Relaxed structures from a DFT study of the etch step *NH2 + *NH → *N + NH3(g) (NH3 forming from NH2 and a neighbouring NH; once the site has reacted with 3 HCl) on bare TiN(100)

They can include metastable forms and reference structures, such as a clean host or a free molecule. Learned potentials proposed many of the starting structures, and made any amorphous part.

A slab (ClHN52Ti52), relaxed in r2SCAN+rVV10 with the first 52 atoms held:
106
Lattice="10.77 0 0 0 10.77 0 0 0 22.5" pbc="T T F"
N 0 0 6
Ti 2.071 0.414 6
N 4.142 0.828 6
Ti 6.213 1.243 6
N 8.285 1.657 6
Ti 10.356 2.071 6
N 1.657 2.485 6
Ti 3.728 2.9 6
N 5.799 3.314 6
Ti 7.87 3.728 6
N 9.941 4.142 6
Ti 1.243 4.557 6
N 3.314 4.971 6
Ti 5.385 5.385 6
N 7.456 5.799 6
Ti 9.527 6.213 6
N 0.828 6.628 6
Ti 2.9 7.042 6
N 4.971 7.456 6
Ti 7.042 7.87 6
N 9.113 8.285 6
Ti 0.414 8.699 6
N 2.485 9.113 6
Ti 4.557 9.527 6
N 6.628 9.941 6
Ti 8.699 10.356 6
Ti 0 0 8.112
N 2.071 0.414 8.112
Ti 4.142 0.828 8.112
N 6.213 1.243 8.112
Ti 8.285 1.657 8.112
N 10.356 2.071 8.112
Ti 1.657 2.485 8.112
N 3.728 2.9 8.112
Ti 5.799 3.314 8.112
N 7.87 3.728 8.112
Ti 9.941 4.142 8.112
N 1.243 4.557 8.112
Ti 3.314 4.971 8.112
N 5.385 5.385 8.112
Ti 7.456 5.799 8.112
N 9.527 6.213 8.112
Ti 0.828 6.628 8.112
N 2.9 7.042 8.112
Ti 4.971 7.456 8.112
N 7.042 7.87 8.112
Ti 9.113 8.285 8.112
N 0.414 8.699 8.112
Ti 2.485 9.113 8.112
N 4.557 9.527 8.112
Ti 6.628 9.941 8.112
N 8.699 10.356 8.112
Ti 2.068 0.406 10.228
N 4.141 0.829 10.237
Ti 6.212 1.245 10.22
N 8.284 1.659 10.237
Ti 10.356 2.067 10.23
N 1.657 2.489 10.237
Ti 3.728 2.9 10.218
N 5.798 3.315 10.235
Ti 7.867 3.73 10.219
N 9.941 4.142 10.241
Ti 1.242 4.575 10.225
N 3.315 4.971 10.239
Ti 5.382 5.383 10.217
N 7.46 5.8 10.239
Ti 9.549 6.223 10.227
Ti 2.873 7.039 10.228
N 4.969 7.455 10.238
Ti 7.052 7.872 10.229
N 9.115 8.287 10.241
Ti 0.417 8.682 10.231
N 2.485 9.111 10.241
Ti 4.551 9.527 10.231
N 6.627 9.942 10.237
Ti 8.707 10.356 10.228
N 0.003 10.766 10.241
N 0.827 6.627 10.275
Ti 10.758 0.097 12.231
Ti 4.143 0.846 12.233
Ti 8.267 1.663 12.234
Ti 1.668 2.507 12.231
Ti 5.798 3.315 12.232
Ti 9.925 4.122 12.24
Ti 3.336 4.972 12.237
Ti 7.452 5.782 12.231
Ti 4.994 7.446 12.232
Ti 9.02 8.274 12.233
Ti 2.578 9.125 12.234
Ti 6.607 9.953 12.234
N 9.511 6.21 12.342
N 2.917 7.045 12.341
N 2.073 0.418 12.385
N 6.212 1.248 12.386
N 10.35 2.079 12.401
N 3.734 2.899 12.383
N 7.864 3.728 12.385
N 1.25 4.536 12.375
N 5.386 5.381 12.383
Ti 0.848 6.495 12.402
N 7.038 7.867 12.401
N 4.562 9.531 12.4
N 8.695 10.361 12.385
N 0.403 8.751 12.488
H 0.446 8.533 13.499
Cl 0.814 6.712 14.81

A slab (Cl2H2N52Ti52), relaxed in r2SCAN+rVV10 with the first 52 atoms held:
108
Lattice="10.77 0 0 0 10.77 0 0 0 22.5" pbc="T T F"
N 0 0 6
Ti 2.071 0.414 6
N 4.142 0.828 6
Ti 6.213 1.243 6
N 8.285 1.657 6
Ti 10.356 2.071 6
N 1.657 2.485 6
Ti 3.728 2.9 6
N 5.799 3.314 6
Ti 7.87 3.728 6
N 9.941 4.142 6
Ti 1.243 4.557 6
N 3.314 4.971 6
Ti 5.385 5.385 6
N 7.456 5.799 6
Ti 9.527 6.213 6
N 0.828 6.628 6
Ti 2.9 7.042 6
N 4.971 7.456 6
Ti 7.042 7.87 6
N 9.113 8.285 6
Ti 0.414 8.699 6
N 2.485 9.113 6
Ti 4.557 9.527 6
N 6.628 9.941 6
Ti 8.699 10.356 6
Ti 0 0 8.112
N 2.071 0.414 8.112
Ti 4.142 0.828 8.112
N 6.213 1.243 8.112
Ti 8.285 1.657 8.112
N 10.356 2.071 8.112
Ti 1.657 2.485 8.112
N 3.728 2.9 8.112
Ti 5.799 3.314 8.112
N 7.87 3.728 8.112
Ti 9.941 4.142 8.112
N 1.243 4.557 8.112
Ti 3.314 4.971 8.112
N 5.385 5.385 8.112
Ti 7.456 5.799 8.112
N 9.527 6.213 8.112
Ti 0.828 6.628 8.112
N 2.9 7.042 8.112
Ti 4.971 7.456 8.112
N 7.042 7.87 8.112
Ti 9.113 8.285 8.112
N 0.414 8.699 8.112
Ti 2.485 9.113 8.112
N 4.557 9.527 8.112
Ti 6.628 9.941 8.112
N 8.699 10.356 8.112
Ti 0.414 8.699 10.116
Ti 2.042 0.387 10.235
N 4.133 0.823 10.24
Ti 6.215 1.243 10.214
N 8.283 1.656 10.237
Ti 10.358 2.044 10.213
N 1.657 2.485 10.236
Ti 3.732 2.896 10.213
N 5.799 3.314 10.232
Ti 7.867 3.732 10.213
N 9.941 4.142 10.235
Ti 1.24 4.584 10.213
N 3.315 4.972 10.237
Ti 5.383 5.385 10.214
N 7.466 5.804 10.24
Ti 9.557 6.241 10.234
Ti 2.865 7.045 10.237
N 4.971 7.457 10.243
Ti 7.062 7.874 10.231
Ti 4.537 9.524 10.232
N 6.627 9.94 10.244
Ti 8.734 10.353 10.236
N 0.826 6.641 10.278
N 9.131 8.292 10.273
N 2.467 9.105 10.273
N 0.002 10.756 10.278
Ti 4.141 0.845 12.231
Ti 8.244 1.666 12.234
Ti 1.685 2.511 12.228
Ti 5.799 3.314 12.23
Ti 9.914 4.116 12.228
Ti 3.354 4.962 12.234
Ti 7.458 5.783 12.231
Ti 4.99 7.444 12.235
Ti 6.609 9.954 12.235
N 10.34 2.117 12.328
N 1.258 4.511 12.328
Ti 9.022 8.276 12.291
Ti 2.576 9.122 12.291
Ti 10.727 0.214 12.426
N 2.068 0.412 12.358
N 6.206 1.245 12.378
N 3.738 2.897 12.378
N 7.86 3.731 12.378
N 5.393 5.382 12.378
N 9.53 6.216 12.358
Ti 0.871 6.413 12.426
N 2.907 7.039 12.357
N 7.053 7.872 12.398
N 4.545 9.526 12.398
N 8.691 10.358 12.356
N 0.414 8.699 13.141
H 0.542 7.969 13.885
H 0.285 9.429 13.885
Cl 10.653 0.431 14.845
Cl 0.931 6.195 14.845

A slab (Cl2H2N52Ti52), relaxed in r2SCAN+rVV10 with the first 52 atoms held:
108
Lattice="10.77 0 0 0 10.77 0 0 0 22.5" pbc="T T F"
N 0 0 6
Ti 2.071 0.414 6
N 4.142 0.828 6
Ti 6.213 1.243 6
N 8.285 1.657 6
Ti 10.356 2.071 6
N 1.657 2.485 6
Ti 3.728 2.9 6
N 5.799 3.314 6
Ti 7.87 3.728 6
N 9.941 4.142 6
Ti 1.243 4.557 6
N 3.314 4.971 6
Ti 5.385 5.385 6
N 7.456 5.799 6
Ti 9.527 6.213 6
N 0.828 6.628 6
Ti 2.9 7.042 6
N 4.971 7.456 6
Ti 7.042 7.87 6
N 9.113 8.285 6
Ti 0.414 8.699 6
N 2.485 9.113 6
Ti 4.557 9.527 6
N 6.628 9.941 6
Ti 8.699 10.356 6
Ti 0 0 8.112
N 2.071 0.414 8.112
Ti 4.142 0.828 8.112
N 6.213 1.243 8.112
Ti 8.285 1.657 8.112
N 10.356 2.071 8.112
Ti 1.657 2.485 8.112
N 3.728 2.9 8.112
Ti 5.799 3.314 8.112
N 7.87 3.728 8.112
Ti 9.941 4.142 8.112
N 1.243 4.557 8.112
Ti 3.314 4.971 8.112
N 5.385 5.385 8.112
Ti 7.456 5.799 8.112
N 9.527 6.213 8.112
Ti 0.828 6.628 8.112
N 2.9 7.042 8.112
Ti 4.971 7.456 8.112
N 7.042 7.87 8.112
Ti 9.113 8.285 8.112
N 0.414 8.699 8.112
Ti 2.485 9.113 8.112
N 4.557 9.527 8.112
Ti 6.628 9.941 8.112
N 8.699 10.356 8.112
Ti 0.401 8.68 10.116
Ti 2.069 0.397 10.224
N 4.143 0.831 10.234
Ti 6.219 1.243 10.218
N 8.29 1.647 10.241
Ti 10.359 2.057 10.221
N 1.657 2.493 10.233
Ti 3.732 2.904 10.212
N 5.8 3.316 10.233
Ti 7.866 3.731 10.214
N 9.939 4.141 10.243
Ti 1.236 4.594 10.22
N 3.31 4.98 10.24
Ti 5.378 5.384 10.215
N 7.46 5.798 10.242
Ti 9.548 6.249 10.243
Ti 2.851 7.051 10.238
N 4.967 7.459 10.241
Ti 7.079 7.873 10.221
Ti 4.55 9.53 10.221
N 6.631 9.939 10.243
Ti 8.724 10.324 10.238
N 0.817 6.644 10.293
N 9.13 8.284 10.292
N 2.472 9.112 10.258
N 0.009 10.755 10.259
Ti 4.15 0.859 12.226
Ti 8.269 1.651 12.232
Ti 1.677 2.508 12.221
Ti 5.8 3.312 12.231
Ti 9.914 4.105 12.237
Ti 3.338 4.978 12.24
Ti 7.441 5.761 12.236
Ti 4.982 7.445 12.226
Ti 6.612 9.96 12.243
Ti 0.017 0.114 12.271
N 1.244 4.517 12.337
N 2.889 7.067 12.345
N 6.999 7.85 12.336
Ti 2.595 9.166 12.269
N 8.718 10.355 12.344
N 2.089 0.437 12.373
N 6.216 1.246 12.383
N 10.359 2.058 12.386
N 3.736 2.908 12.375
N 7.863 3.716 12.379
N 5.38 5.381 12.379
N 9.519 6.199 12.368
N 4.548 9.534 12.386
Ti 0.836 6.433 12.474
Ti 8.928 8.229 12.471
N 0.496 8.857 13.222
H 1.046 8.304 13.908
H 10.558 9.123 13.935
Cl 1.098 6.265 14.841
Cl 8.654 8.4 14.841

A slab (Cl2H2N52Ti52), relaxed in r2SCAN+rVV10 with the first 52 atoms held:
108
Lattice="10.77 0 0 0 10.77 0 0 0 22.5" pbc="T T F"
N 0 0 6
Ti 2.071 0.414 6
N 4.142 0.828 6
Ti 6.213 1.243 6
N 8.285 1.657 6
Ti 10.356 2.071 6
N 1.657 2.485 6
Ti 3.728 2.9 6
N 5.799 3.314 6
Ti 7.87 3.728 6
N 9.941 4.142 6
Ti 1.243 4.557 6
N 3.314 4.971 6
Ti 5.385 5.385 6
N 7.456 5.799 6
Ti 9.527 6.213 6
N 0.828 6.628 6
Ti 2.9 7.042 6
N 4.971 7.456 6
Ti 7.042 7.87 6
N 9.113 8.285 6
Ti 0.414 8.699 6
N 2.485 9.113 6
Ti 4.557 9.527 6
N 6.628 9.941 6
Ti 8.699 10.356 6
Ti 0 0 8.112
N 2.071 0.414 8.112
Ti 4.142 0.828 8.112
N 6.213 1.243 8.112
Ti 8.285 1.657 8.112
N 10.356 2.071 8.112
Ti 1.657 2.485 8.112
N 3.728 2.9 8.112
Ti 5.799 3.314 8.112
N 7.87 3.728 8.112
Ti 9.941 4.142 8.112
N 1.243 4.557 8.112
Ti 3.314 4.971 8.112
N 5.385 5.385 8.112
Ti 7.456 5.799 8.112
N 9.527 6.213 8.112
Ti 0.828 6.628 8.112
N 2.9 7.042 8.112
Ti 4.971 7.456 8.112
N 7.042 7.87 8.112
Ti 9.113 8.285 8.112
N 0.414 8.699 8.112
Ti 2.485 9.113 8.112
N 4.557 9.527 8.112
Ti 6.628 9.941 8.112
N 8.699 10.356 8.112
Ti 2.061 0.39 10.215
N 4.146 0.837 10.229
Ti 6.231 1.248 10.214
N 8.296 1.65 10.245
Ti 10.358 2.073 10.218
N 1.659 2.495 10.233
Ti 3.73 2.909 10.208
N 5.807 3.318 10.233
Ti 7.894 3.726 10.21
Ti 1.215 4.589 10.211
N 3.308 4.981 10.242
Ti 5.385 5.384 10.216
N 7.458 5.798 10.243
Ti 9.552 6.197 10.238
Ti 2.863 7.059 10.243
N 4.958 7.459 10.242
Ti 7.035 7.869 10.209
Ti 0.428 8.683 10.18
Ti 4.535 9.536 10.224
N 6.627 9.941 10.242
Ti 8.727 10.351 10.243
N 9.944 4.134 10.275
N 0.821 6.634 10.282
N 9.111 8.273 10.253
N 2.479 9.112 10.273
N 0.006 10.761 10.263
Ti 4.164 0.865 12.212
Ti 8.294 1.635 12.248
Ti 1.676 2.513 12.211
Ti 5.803 3.313 12.225
Ti 3.347 4.985 12.232
Ti 7.446 5.77 12.235
Ti 4.963 7.455 12.233
Ti 8.958 8.24 12.242
Ti 6.629 9.961 12.235
Ti 0.026 0.045 12.339
N 2.139 0.512 12.272
N 10.377 2.021 12.311
N 7.844 3.716 12.306
N 1.245 4.544 12.339
N 6.224 1.248 12.385
N 3.742 2.919 12.366
N 5.385 5.384 12.377
N 9.515 6.224 12.358
N 2.881 7.071 12.37
N 7.024 7.864 12.375
Ti 2.541 9.171 12.359
N 4.539 9.542 12.383
N 8.742 10.312 12.413
Ti 9.895 4.116 12.468
Ti 0.852 6.463 12.461
N 1.03 9.673 13.821
H 0.645 8.907 14.369
H 1.442 10.337 14.478
Cl 9.725 3.794 14.772
Cl 0.772 6.721 14.774

A slab (Cl3H3N52Ti52), relaxed in r2SCAN+rVV10 with the first 52 atoms held:
110
Lattice="10.77 0 0 0 10.77 0 0 0 22.5" pbc="T T F"
N 0 0 6
Ti 2.071 0.414 6
N 4.142 0.828 6
Ti 6.213 1.243 6
N 8.285 1.657 6
Ti 10.356 2.071 6
N 1.657 2.485 6
Ti 3.728 2.9 6
N 5.799 3.314 6
Ti 7.87 3.728 6
N 9.941 4.142 6
Ti 1.243 4.557 6
N 3.314 4.971 6
Ti 5.385 5.385 6
N 7.456 5.799 6
Ti 9.527 6.213 6
N 0.828 6.628 6
Ti 2.9 7.042 6
N 4.971 7.456 6
Ti 7.042 7.87 6
N 9.113 8.285 6
Ti 0.414 8.699 6
N 2.485 9.113 6
Ti 4.557 9.527 6
N 6.628 9.941 6
Ti 8.699 10.356 6
Ti 0 0 8.112
N 2.071 0.414 8.112
Ti 4.142 0.828 8.112
N 6.213 1.243 8.112
Ti 8.285 1.657 8.112
N 10.356 2.071 8.112
Ti 1.657 2.485 8.112
N 3.728 2.9 8.112
Ti 5.799 3.314 8.112
N 7.87 3.728 8.112
Ti 9.941 4.142 8.112
N 1.243 4.557 8.112
Ti 3.314 4.971 8.112
N 5.385 5.385 8.112
Ti 7.456 5.799 8.112
N 9.527 6.213 8.112
Ti 0.828 6.628 8.112
N 2.9 7.042 8.112
Ti 4.971 7.456 8.112
N 7.042 7.87 8.112
Ti 9.113 8.285 8.112
N 0.414 8.699 8.112
Ti 2.485 9.113 8.112
N 4.557 9.527 8.112
Ti 6.628 9.941 8.112
N 8.699 10.356 8.112
Ti 2.061 0.412 10.209
N 4.147 0.835 10.226
Ti 6.223 1.244 10.218
N 8.301 1.651 10.242
Ti 10.389 2.081 10.232
Ti 3.701 2.9 10.208
N 5.805 3.318 10.228
Ti 7.903 3.728 10.193
Ti 1.218 4.571 10.212
N 3.309 4.98 10.239
Ti 5.385 5.386 10.21
N 7.459 5.797 10.236
Ti 9.555 6.194 10.229
Ti 2.863 7.052 10.234
N 4.958 7.458 10.238
Ti 7.035 7.869 10.204
N 9.111 8.272 10.248
Ti 0.429 8.683 10.181
Ti 4.53 9.535 10.228
N 6.627 9.939 10.235
Ti 8.723 10.353 10.234
N 1.66 2.495 10.269
N 9.944 4.135 10.274
N 0.823 6.631 10.276
N 2.477 9.114 10.284
N 0.004 10.761 10.273
Ti 4.255 0.874 12.206
Ti 8.267 1.646 12.242
Ti 5.807 3.332 12.214
Ti 3.356 5 12.232
Ti 7.446 5.77 12.229
Ti 4.978 7.448 12.23
Ti 8.96 8.229 12.235
Ti 6.646 9.948 12.23
Ti 10.706 0.019 12.337
N 2.16 0.473 12.295
N 10.361 2.024 12.311
N 3.771 2.928 12.3
N 7.837 3.718 12.276
N 9.514 6.232 12.347
N 6.235 1.255 12.399
Ti 1.669 2.616 12.382
N 1.238 4.553 12.35
N 5.391 5.383 12.374
N 2.89 7.066 12.374
N 7.025 7.862 12.37
Ti 2.55 9.085 12.357
N 4.541 9.531 12.374
N 8.732 10.314 12.415
Ti 9.871 4.124 12.489
Ti 0.84 6.462 12.462
H 2.098 0.631 13.315
N 0.976 9.611 13.788
H 0.583 8.811 14.28
H 1.301 10.239 14.531
Cl 1.911 2.21 14.739
Cl 9.521 3.921 14.755
Cl 0.788 6.672 14.769

A slab (Cl3H3N52Ti52), relaxed in r2SCAN+rVV10 with the first 52 atoms held:
110
Lattice="10.77 0 0 0 10.77 0 0 0 22.5" pbc="T T F"
N 0 0 6
Ti 2.071 0.414 6
N 4.142 0.828 6
Ti 6.213 1.243 6
N 8.285 1.657 6
Ti 10.356 2.071 6
N 1.657 2.485 6
Ti 3.728 2.9 6
N 5.799 3.314 6
Ti 7.87 3.728 6
N 9.941 4.142 6
Ti 1.243 4.557 6
N 3.314 4.971 6
Ti 5.385 5.385 6
N 7.456 5.799 6
Ti 9.527 6.213 6
N 0.828 6.628 6
Ti 2.9 7.042 6
N 4.971 7.456 6
Ti 7.042 7.87 6
N 9.113 8.285 6
Ti 0.414 8.699 6
N 2.485 9.113 6
Ti 4.557 9.527 6
N 6.628 9.941 6
Ti 8.699 10.356 6
Ti 0 0 8.112
N 2.071 0.414 8.112
Ti 4.142 0.828 8.112
N 6.213 1.243 8.112
Ti 8.285 1.657 8.112
N 10.356 2.071 8.112
Ti 1.657 2.485 8.112
N 3.728 2.9 8.112
Ti 5.799 3.314 8.112
N 7.87 3.728 8.112
Ti 9.941 4.142 8.112
N 1.243 4.557 8.112
Ti 3.314 4.971 8.112
N 5.385 5.385 8.112
Ti 7.456 5.799 8.112
N 9.527 6.213 8.112
Ti 0.828 6.628 8.112
N 2.9 7.042 8.112
Ti 4.971 7.456 8.112
N 7.042 7.87 8.112
Ti 9.113 8.285 8.112
N 0.414 8.699 8.112
Ti 2.485 9.113 8.112
N 4.557 9.527 8.112
Ti 6.628 9.941 8.112
N 8.699 10.356 8.112
Ti 2.081 0.399 10.215
Ti 6.209 1.245 10.212
N 8.292 1.649 10.24
Ti 10.366 2.072 10.221
N 1.659 2.497 10.232
Ti 3.732 2.879 10.214
N 5.808 3.319 10.232
Ti 7.896 3.727 10.204
Ti 1.215 4.587 10.21
N 3.31 4.978 10.236
Ti 5.385 5.381 10.207
N 7.456 5.797 10.237
Ti 9.55 6.195 10.231
Ti 2.863 7.06 10.23
N 4.958 7.462 10.238
Ti 7.035 7.868 10.203
N 9.11 8.273 10.249
Ti 0.427 8.684 10.179
Ti 4.528 9.56 10.228
N 6.625 9.939 10.239
Ti 8.72 10.352 10.237
N 4.147 0.836 10.262
N 9.943 4.134 10.27
N 0.82 6.635 10.273
N 2.476 9.113 10.28
N 0.007 10.763 10.272
Ti 8.275 1.645 12.24
Ti 1.663 2.598 12.203
Ti 5.8 3.34 12.225
Ti 3.348 5.005 12.223
Ti 7.446 5.771 12.231
Ti 4.98 7.444 12.224
Ti 8.956 8.231 12.237
Ti 6.643 9.943 12.235
Ti 10.715 0.023 12.336
N 2.103 0.521 12.322
N 10.37 2.021 12.304
N 3.742 2.942 12.318
N 7.843 3.72 12.301
N 1.242 4.554 12.343
N 4.542 9.517 12.33
Ti 4.277 0.882 12.384
N 6.242 1.255 12.371
N 5.388 5.386 12.372
N 9.513 6.228 12.357
N 2.887 7.071 12.369
N 7.023 7.861 12.37
Ti 2.549 9.077 12.353
N 8.73 10.313 12.417
Ti 9.879 4.121 12.474
Ti 0.837 6.46 12.462
H 2.259 0.51 13.341
N 0.965 9.601 13.783
H 0.56 8.8 14.263
H 1.372 10.163 14.538
Cl 3.954 0.824 14.758
Cl 9.717 3.803 14.76
Cl 0.799 6.667 14.773

A slab (Cl3N51Ti52), relaxed in r2SCAN+rVV10 with the first 52 atoms held:
106
Lattice="10.77 0 0 0 10.77 0 0 0 22.5" pbc="T T F"
N 0 0 6
Ti 2.071 0.414 6
N 4.142 0.828 6
Ti 6.213 1.243 6
N 8.285 1.657 6
Ti 10.356 2.071 6
N 1.657 2.485 6
Ti 3.728 2.9 6
N 5.799 3.314 6
Ti 7.87 3.728 6
N 9.941 4.142 6
Ti 1.243 4.557 6
N 3.314 4.971 6
Ti 5.385 5.385 6
N 7.456 5.799 6
Ti 9.527 6.213 6
N 0.828 6.628 6
Ti 2.9 7.042 6
N 4.971 7.456 6
Ti 7.042 7.87 6
N 9.113 8.285 6
Ti 0.414 8.699 6
N 2.485 9.113 6
Ti 4.557 9.527 6
N 6.628 9.941 6
Ti 8.699 10.356 6
Ti 0 0 8.112
N 2.071 0.414 8.112
Ti 4.142 0.828 8.112
N 6.213 1.243 8.112
Ti 8.285 1.657 8.112
N 10.356 2.071 8.112
Ti 1.657 2.485 8.112
N 3.728 2.9 8.112
Ti 5.799 3.314 8.112
N 7.87 3.728 8.112
Ti 9.941 4.142 8.112
N 1.243 4.557 8.112
Ti 3.314 4.971 8.112
N 5.385 5.385 8.112
Ti 7.456 5.799 8.112
N 9.527 6.213 8.112
Ti 0.828 6.628 8.112
N 2.9 7.042 8.112
Ti 4.971 7.456 8.112
N 7.042 7.87 8.112
Ti 9.113 8.285 8.112
N 0.414 8.699 8.112
Ti 2.485 9.113 8.112
N 4.557 9.527 8.112
Ti 6.628 9.941 8.112
N 8.699 10.356 8.112
Ti 0.41 8.697 10.138
Ti 2.063 0.397 10.24
N 4.137 0.829 10.243
Ti 6.218 1.222 10.217
N 8.284 1.653 10.246
Ti 10.349 2.085 10.213
N 1.657 2.485 10.244
Ti 3.727 2.899 10.216
N 5.805 3.311 10.239
Ti 7.892 3.728 10.214
Ti 1.221 4.56 10.208
N 3.312 4.973 10.241
Ti 5.392 5.386 10.213
N 7.46 5.803 10.245
Ti 9.54 6.207 10.24
Ti 2.884 7.052 10.244
N 4.973 7.457 10.244
Ti 7.047 7.894 10.208
Ti 4.572 9.535 10.211
Ti 8.692 10.346 10.237
N 10.765 0.001 10.256
N 9.942 4.141 10.27
N 0.827 6.631 10.257
N 9.117 8.281 10.259
N 2.486 9.112 10.254
N 6.628 9.941 10.27
Ti 4.136 0.845 12.239
Ti 8.267 1.649 12.245
Ti 1.67 2.49 12.237
Ti 5.792 3.317 12.226
Ti 3.34 4.979 12.23
Ti 7.465 5.771 12.236
Ti 4.977 7.445 12.237
Ti 10.755 0.095 12.274
N 6.204 1.262 12.334
N 10.36 2.04 12.327
N 7.853 3.719 12.334
N 1.257 4.569 12.322
Ti 0.852 6.517 12.283
N 7.056 7.858 12.323
Ti 9.002 8.267 12.28
Ti 2.581 9.134 12.276
N 4.527 9.525 12.326
N 2.059 0.403 12.396
N 3.73 2.909 12.376
N 5.394 5.385 12.375
N 9.537 6.239 12.364
N 2.888 7.053 12.398
N 8.723 10.344 12.363
Ti 9.918 4.139 12.464
Ti 6.622 9.967 12.465
Cl 0.421 8.715 13.865
Cl 9.966 4.093 14.788
Cl 6.559 9.928 14.789

A slab (Cl3N51Ti52), relaxed in r2SCAN+rVV10 with the first 52 atoms held:
106
Lattice="10.77 0 0 0 10.77 0 0 0 22.5" pbc="T T F"
N 0 0 6
Ti 2.07 0.41 6
N 4.14 0.83 6
Ti 6.21 1.24 6
N 8.28 1.66 6
Ti 10.36 2.07 6
N 1.66 2.49 6
Ti 3.73 2.9 6
N 5.8 3.31 6
Ti 7.87 3.73 6
N 9.94 4.14 6
Ti 1.24 4.56 6
N 3.31 4.97 6
Ti 5.38 5.38 6
N 7.46 5.8 6
Ti 9.53 6.21 6
N 0.83 6.63 6
Ti 2.9 7.04 6
N 4.97 7.46 6
Ti 7.04 7.87 6
N 9.11 8.28 6
Ti 0.41 8.7 6
N 2.49 9.11 6
Ti 4.56 9.53 6
N 6.63 9.94 6
Ti 8.7 10.36 6
Ti 0 0 8.11
N 2.07 0.41 8.11
Ti 4.14 0.83 8.11
N 6.21 1.24 8.11
Ti 8.28 1.66 8.11
N 10.36 2.07 8.11
Ti 1.66 2.49 8.11
N 3.73 2.9 8.11
Ti 5.8 3.31 8.11
N 7.87 3.73 8.11
Ti 9.94 4.14 8.11
N 1.24 4.56 8.11
Ti 3.31 4.97 8.11
N 5.38 5.38 8.11
Ti 7.46 5.8 8.11
N 9.53 6.21 8.11
Ti 0.83 6.63 8.11
N 2.9 7.04 8.11
Ti 4.97 7.46 8.11
N 7.04 7.87 8.11
Ti 9.11 8.28 8.11
N 0.41 8.7 8.11
Ti 2.49 9.11 8.11
N 4.56 9.53 8.11
Ti 6.63 9.94 8.11
N 8.7 10.36 8.11
Ti 0.412 8.704 10.136
Ti 2.062 0.42 10.234
N 4.137 0.828 10.245
Ti 6.212 1.221 10.213
N 8.288 1.654 10.243
Ti 10.381 2.066 10.206
Ti 3.706 2.894 10.215
N 5.796 3.308 10.237
Ti 7.871 3.722 10.212
N 9.942 4.14 10.243
Ti 1.251 4.542 10.209
N 3.315 4.975 10.241
Ti 5.385 5.385 10.213
N 7.46 5.802 10.24
Ti 9.537 6.23 10.242
Ti 2.883 7.05 10.239
N 4.971 7.456 10.242
Ti 7.046 7.893 10.205
Ti 4.571 9.534 10.21
Ti 8.691 10.343 10.237
N 1.657 2.486 10.268
N 0.827 6.627 10.252
N 9.116 8.286 10.255
N 2.486 9.118 10.254
N 6.627 9.94 10.269
N 10.766 10.766 10.258
Ti 4.135 0.846 12.243
Ti 8.257 1.649 12.234
Ti 5.802 3.321 12.224
Ti 9.931 4.137 12.235
Ti 3.329 4.978 12.237
Ti 7.465 5.772 12.228
Ti 4.976 7.443 12.235
Ti 10.752 0.111 12.278
N 6.204 1.259 12.333
N 10.343 2.057 12.32
N 3.747 2.909 12.331
N 1.24 4.587 12.324
Ti 0.848 6.534 12.274
N 7.054 7.855 12.32
Ti 9.001 8.261 12.281
Ti 2.581 9.129 12.271
N 4.527 9.523 12.326
N 2.06 0.391 12.36
N 7.87 3.719 12.374
N 5.394 5.383 12.373
N 9.538 6.226 12.398
N 2.889 7.054 12.394
N 8.725 10.346 12.36
Ti 1.683 2.488 12.462
Ti 6.62 9.965 12.462
Cl 0.431 8.698 13.864
Cl 1.642 2.551 14.787
Cl 6.585 9.913 14.787

A slab (Cl3N51Ti52), relaxed in r2SCAN+rVV10 with the first 52 atoms held:
106
Lattice="10.77 0 0 0 10.77 0 0 0 22.5" pbc="T T F"
N 0 0 6
Ti 2.07 0.41 6
N 4.14 0.83 6
Ti 6.21 1.24 6
N 8.28 1.66 6
Ti 10.36 2.07 6
N 1.66 2.49 6
Ti 3.73 2.9 6
N 5.8 3.31 6
Ti 7.87 3.73 6
N 9.94 4.14 6
Ti 1.24 4.56 6
N 3.31 4.97 6
Ti 5.38 5.38 6
N 7.46 5.8 6
Ti 9.53 6.21 6
N 0.83 6.63 6
Ti 2.9 7.04 6
N 4.97 7.46 6
Ti 7.04 7.87 6
N 9.11 8.28 6
Ti 0.41 8.7 6
N 2.49 9.11 6
Ti 4.56 9.53 6
N 6.63 9.94 6
Ti 8.7 10.36 6
Ti 0 0 8.11
N 2.07 0.41 8.11
Ti 4.14 0.83 8.11
N 6.21 1.24 8.11
Ti 8.28 1.66 8.11
N 10.36 2.07 8.11
Ti 1.66 2.49 8.11
N 3.73 2.9 8.11
Ti 5.8 3.31 8.11
N 7.87 3.73 8.11
Ti 9.94 4.14 8.11
N 1.24 4.56 8.11
Ti 3.31 4.97 8.11
N 5.38 5.38 8.11
Ti 7.46 5.8 8.11
N 9.53 6.21 8.11
Ti 0.83 6.63 8.11
N 2.9 7.04 8.11
Ti 4.97 7.46 8.11
N 7.04 7.87 8.11
Ti 9.11 8.28 8.11
N 0.41 8.7 8.11
Ti 2.49 9.11 8.11
N 4.56 9.53 8.11
Ti 6.63 9.94 8.11
N 8.7 10.36 8.11
Ti 0.416 8.7 10.136
Ti 2.09 0.403 10.239
Ti 6.186 1.236 10.211
N 8.279 1.652 10.239
Ti 10.359 2.062 10.208
N 1.659 2.487 10.242
Ti 3.737 2.877 10.212
N 5.798 3.316 10.237
Ti 7.865 3.727 10.217
N 9.942 4.141 10.238
Ti 1.248 4.565 10.212
N 3.315 4.971 10.242
Ti 5.379 5.402 10.21
N 7.459 5.799 10.241
Ti 9.533 6.23 10.24
Ti 2.91 7.063 10.236
Ti 7.022 7.863 10.209
Ti 4.549 9.529 10.211
N 6.627 9.939 10.245
Ti 8.709 10.346 10.238
N 4.139 0.824 10.269
N 0.833 6.632 10.255
N 4.97 7.459 10.268
N 9.109 8.285 10.253
N 2.482 9.114 10.258
N 0.007 10.768 10.254
Ti 8.272 1.651 12.228
Ti 1.678 2.483 12.234
Ti 5.8 3.303 12.23
Ti 9.924 4.143 12.229
Ti 3.33 4.988 12.232
Ti 7.461 5.782 12.235
Ti 6.617 9.956 12.238
Ti 10.741 0.101 12.276
N 6.223 1.248 12.331
N 3.726 2.92 12.328
N 5.391 5.367 12.326
Ti 0.846 6.525 12.275
N 7.069 7.872 12.325
Ti 9.016 8.264 12.274
Ti 2.602 9.139 12.283
N 4.547 9.529 12.298
N 2.046 0.396 12.358
N 10.357 2.061 12.364
N 7.868 3.719 12.376
N 1.243 4.566 12.367
N 9.537 6.224 12.397
N 2.874 7.054 12.361
N 8.71 10.345 12.394
Ti 4.14 0.858 12.48
Ti 4.977 7.425 12.471
Cl 0.394 8.701 13.868
Cl 4.154 0.852 14.792
Cl 5.024 7.45 14.783
